Relaxed structures: R-3 BaSnF6(11-20) on R-3m LaCuO2(01-12)

3 cells of BaSnF6(11-20) on 4 of LaCuO2(01-12), with [0001] along [2-1-10]; the film is strained by +4.7% and −4.5% in the plane and +0.5% along its normal. The learned potential PET-MAD placed the film on the substrate, for up to three pairs of terminations. DFT then relaxed up to 6 Å on each side of the interface, with the rest of the substrate held and the rest of the film rigid, and the same atoms of each slab alone.

The interface (15 Ba, 24 Cu, 90 F, 24 La, 48 O and 15 Sn atoms), relaxed in r2SCAN+rVV10:
216
Lattice="7.6638 0 0 0 12.1079 0 0 0 50.4" pbc="T T F"
O 0.004 4.649 7.394
O 3.836 4.649 7.394
O 0.004 10.703 7.394
O 3.836 10.703 7.394
La 1.919 5.849 7.878
La 5.751 5.849 7.878
La 1.919 11.903 7.878
La 5.751 11.903 7.878
Cu 0.006 2.964 7.97
Cu 3.838 2.964 7.97
Cu 0.006 9.018 7.97
Cu 3.838 9.018 7.97
O 0.005 1.242 8.473
O 3.837 1.242 8.473
O 0.005 7.296 8.473
O 3.837 7.296 8.473
O 1.921 5.856 10.228
O 5.753 5.856 10.228
O 1.921 11.91 10.228
O 5.753 11.91 10.228
La 0 1.182 10.872
La 3.832 1.182 10.872
Cu 1.92 4.185 10.898
Cu 5.752 4.185 10.898
La 0 7.236 10.872
La 3.832 7.236 10.872
Cu 1.92 10.239 10.898
Cu 5.752 10.239 10.898
O 1.917 2.508 11.542
O 5.749 2.508 11.542
O 1.917 8.562 11.542
O 5.749 8.562 11.542
O 0 1.064 13.306
O 3.832 1.064 13.306
O 0 7.118 13.306
O 3.832 7.118 13.306
La 1.916 2.416 13.963
La 5.748 2.416 13.963
Cu 0 5.443 13.963
Cu 3.832 5.443 13.963
La 1.916 8.47 13.963
La 5.748 8.47 13.963
Cu 0 11.497 13.963
Cu 3.832 11.497 13.963
O 0 3.768 14.621
O 3.832 3.768 14.621
O 0 9.822 14.621
O 3.832 9.822 14.621
O 1.916 2.276 16.395
O 5.748 2.276 16.395
O 1.916 8.33 16.395
O 5.748 8.33 16.395
Cu 1.916 0.602 17.052
Cu 5.748 0.602 17.052
La 0 3.628 17.052
La 3.832 3.628 17.052
Cu 1.916 6.655 17.052
Cu 5.748 6.655 17.052
La 0 9.682 17.052
La 3.832 9.682 17.052
O 1.916 4.981 17.71
O 5.748 4.981 17.71
O 1.916 11.034 17.71
O 5.748 11.034 17.71
O 3.88 3.448 19.502
O 0.009 3.511 19.476
O 7.646 9.472 19.498
O 3.774 9.552 19.462
Cu 7.608 1.827 20.045
La 5.778 4.883 20.126
Cu 3.782 7.878 20.065
La 1.86 10.908 20.119
Cu 3.849 1.781 20.178
La 1.959 4.743 20.214
Cu 0.046 7.819 20.218
La 5.711 10.803 20.172
O 7.57 0.16 20.674
O 3.829 6.221 20.724
O 3.793 0.097 20.828
O 0.07 6.129 20.871
O 1.704 10.9 22.547
O 5.67 4.851 22.565
O 5.791 10.73 22.604
O 2.167 4.594 22.695
Cu 5.518 3.108 22.942
Cu 1.705 9.135 22.851
La 7.533 0.315 23.042
La 3.878 6.386 23.064
O 1.828 7.403 23.191
Cu 5.952 9.055 23.239
La 3.735 12.083 23.204
O 5.493 1.383 23.325
La 0.076 5.963 23.28
Cu 2.089 2.906 23.373
O 5.962 7.41 23.996
O 1.856 1.246 24.117
F 0.648 4.199 25.191
F 3.536 7.914 25.294
F 4.174 10.739 25.505
F 6.766 11.977 25.48
F 0.724 6.78 25.772
F 6.03 2.547 25.885
F 1.199 9.401 26.148
F 3.917 1.054 26.241
F 5.915 5.126 26.252
Ba 5.956 7.77 26.596
Sn 2.163 7.774 26.695
Ba 3.549 3.596 26.78
Sn 7.272 3.74 26.787
Sn 5.256 11.798 26.777
Ba 1.461 11.91 26.802
F 1.031 2.366 27.099
F 3.229 6.132 27.054
F 6.324 10.248 27.304
F 0.822 4.866 27.843
F 3.484 8.779 27.784
F 6.359 0.801 27.94
F 3.895 11.407 28.176
F 1.013 7.527 28.27
F 6.127 3.407 28.361
F 3.502 2.002 28.865
F 6.026 6.117 28.871
F 1.046 10.175 28.934
F 1.138 0.632 29.345
F 3.648 4.629 29.355
F 6.178 8.688 29.4
F 1.096 3.173 29.983
F 3.594 7.177 29.983
F 6.189 11.247 30.013
Sn 4.884 5.749 30.429
Ba 1.03 5.781 30.397
Ba 3.637 9.767 30.404
Sn 7.451 9.787 30.419
Sn 2.343 1.722 30.453
Ba 6.196 1.716 30.477
F 3.608 0.273 30.867
F 6.163 4.309 30.867
F 1.053 8.345 30.867
F 3.599 2.798 31.508
F 6.154 6.834 31.508
F 1.045 10.87 31.508
F 1.106 1.358 31.942
F 3.66 5.394 31.942
F 6.215 9.43 31.942
F 6.13 0.048 32.593
F 1.02 4.084 32.593
F 3.575 8.12 32.593
F 6.191 2.645 33.027
F 1.082 6.681 33.027
F 3.636 10.717 33.027
F 3.628 1.135 33.668
F 6.183 5.171 33.668
F 1.073 9.207 33.668
Ba 3.619 3.732 34.108
Sn 7.45 3.731 34.108
Sn 2.34 7.767 34.108
Ba 6.174 7.768 34.108
Ba 1.065 11.804 34.108
Sn 4.895 11.803 34.108
F 1.053 2.291 34.547
F 3.608 6.327 34.547
F 6.163 10.363 34.547
F 6.154 0.78 35.188
F 1.045 4.816 35.188
F 3.599 8.852 35.188
F 6.215 3.376 35.622
F 1.106 7.412 35.622
F 3.66 11.448 35.622
F 3.575 2.066 36.273
F 6.13 6.102 36.273
F 1.02 10.138 36.273
F 1.082 0.627 36.706
F 3.636 4.663 36.706
F 6.191 8.699 36.706
F 1.073 3.153 37.348
F 3.628 7.189 37.348
F 6.183 11.225 37.348
Sn 2.345 1.707 37.77
Sn 4.899 5.743 37.77
Sn 7.454 9.779 37.77
Ba 6.175 1.698 37.852
Ba 1.066 5.734 37.852
Ba 3.621 9.77 37.852
F 3.601 0.26 38.233
F 6.156 4.296 38.233
F 1.047 8.332 38.233
F 3.579 2.818 38.843
F 6.134 6.854 38.843
F 1.025 10.89 38.843
F 1.142 1.369 39.307
F 3.696 5.405 39.307
F 6.251 9.441 39.307
F 0.997 4.034 40.054
F 3.551 8.07 40.054
F 6.106 12.106 40.054
F 6.247 2.662 40.424
F 1.138 6.698 40.424
F 3.692 10.734 40.424
F 3.704 1.223 41.078
F 6.258 5.259 41.078
F 1.149 9.295 41.078
Ba 3.589 3.771 41.396
Ba 6.143 7.807 41.396
Ba 1.034 11.843 41.396
Sn 7.431 3.726 41.61
Sn 2.322 7.762 41.61
Sn 4.876 11.798 41.61
F 0.999 2.221 42.073
F 3.554 6.257 42.073
F 6.109 10.293 42.073
F 6.196 0.715 42.621
F 1.086 4.751 42.621
F 3.641 8.787 42.621
F 6.025 3.52 42.96
F 0.915 7.556 42.96
F 3.47 11.592 42.96

The strained slab of R-3 BaSnF6(11-20) alone (15 Ba, 90 F and 15 Sn atoms), relaxed in r2SCAN+rVV10:
120
Lattice="7.6638 0 0 0 12.1079 0 0 0 30.72" pbc="T T F"
F 1.166 3.913 6.537
F 3.726 7.95 6.541
F 6.279 11.986 6.539
F 6.106 2.681 6.883
F 1.004 6.715 6.882
F 3.556 10.753 6.884
F 3.655 1.172 7.426
F 6.21 5.209 7.425
F 1.1 9.243 7.426
Sn 7.43 3.701 7.888
Sn 2.324 7.738 7.888
Sn 4.879 11.774 7.888
Ba 3.604 3.661 8.081
Ba 6.165 7.697 8.082
Ba 1.056 11.733 8.081
F 0.941 2.169 8.404
F 3.498 6.206 8.405
F 6.051 10.241 8.405
F 6.065 0.731 9.066
F 0.955 4.766 9.064
F 3.509 8.804 9.066
F 6.202 3.396 9.438
F 1.093 7.431 9.437
F 3.649 11.468 9.438
F 3.5 2.029 10.161
F 6.056 6.064 10.162
F 0.946 10.1 10.161
F 1.077 0.575 10.625
F 3.631 4.611 10.625
F 6.186 8.647 10.625
F 1.051 3.131 11.245
F 3.606 7.167 11.245
F 6.16 11.203 11.245
Ba 6.14 1.695 11.634
Ba 1.031 5.731 11.634
Ba 3.586 9.767 11.634
Sn 2.307 1.685 11.701
Sn 4.861 5.721 11.701
Sn 7.416 9.757 11.701
F 3.577 0.241 12.121
F 6.132 4.277 12.121
F 1.022 8.312 12.121
F 3.568 2.766 12.761
F 6.123 6.802 12.761
F 1.014 10.838 12.761
F 1.075 1.326 13.195
F 3.629 5.362 13.195
F 6.184 9.398 13.195
F 6.099 0.016 13.847
F 0.989 4.052 13.847
F 3.544 8.088 13.847
F 6.16 2.613 14.28
F 1.051 6.649 14.28
F 3.605 10.685 14.28
F 3.597 1.103 14.922
F 6.151 5.139 14.922
F 1.042 9.175 14.922
Ba 3.588 3.7 15.361
Sn 7.419 3.699 15.361
Sn 2.309 7.735 15.361
Ba 6.143 7.736 15.361
Ba 1.034 11.772 15.361
Sn 4.864 11.771 15.361
F 1.022 2.259 15.801
F 3.577 6.295 15.801
F 6.132 10.331 15.801
F 6.123 0.748 16.441
F 1.014 4.784 16.441
F 3.568 8.82 16.441
F 6.184 3.344 16.875
F 1.075 7.38 16.875
F 3.629 11.416 16.875
F 3.544 2.034 17.526
F 6.099 6.07 17.526
F 0.989 10.106 17.526
F 1.051 0.595 17.96
F 3.605 4.631 17.96
F 6.16 8.667 17.96
F 1.042 3.121 18.601
F 3.597 7.157 18.601
F 6.151 11.193 18.601
Sn 2.314 1.675 19.023
Sn 4.868 5.711 19.023
Sn 7.423 9.747 19.023
Ba 6.144 1.666 19.105
Ba 1.035 5.702 19.105
Ba 3.59 9.738 19.105
F 3.57 0.228 19.486
F 6.125 4.264 19.486
F 1.016 8.3 19.486
F 3.548 2.787 20.096
F 6.103 6.822 20.096
F 0.994 10.858 20.096
F 1.111 1.337 20.56
F 3.665 5.373 20.56
F 6.22 9.409 20.56
F 0.966 4.002 21.307
F 3.521 8.038 21.307
F 6.075 12.074 21.307
F 6.216 2.63 21.677
F 1.107 6.666 21.677
F 3.661 10.702 21.677
F 3.673 1.191 22.331
F 6.227 5.227 22.331
F 1.118 9.263 22.331
Ba 3.558 3.739 22.649
Ba 6.112 7.775 22.649
Ba 1.003 11.811 22.649
Sn 7.4 3.694 22.863
Sn 2.291 7.73 22.863
Sn 4.845 11.766 22.863
F 0.969 2.189 23.326
F 3.523 6.225 23.326
F 6.078 10.261 23.326
F 6.165 0.683 23.875
F 1.055 4.719 23.875
F 3.61 8.755 23.875
F 5.994 3.488 24.214
F 0.884 7.524 24.214
F 3.439 11.56 24.214
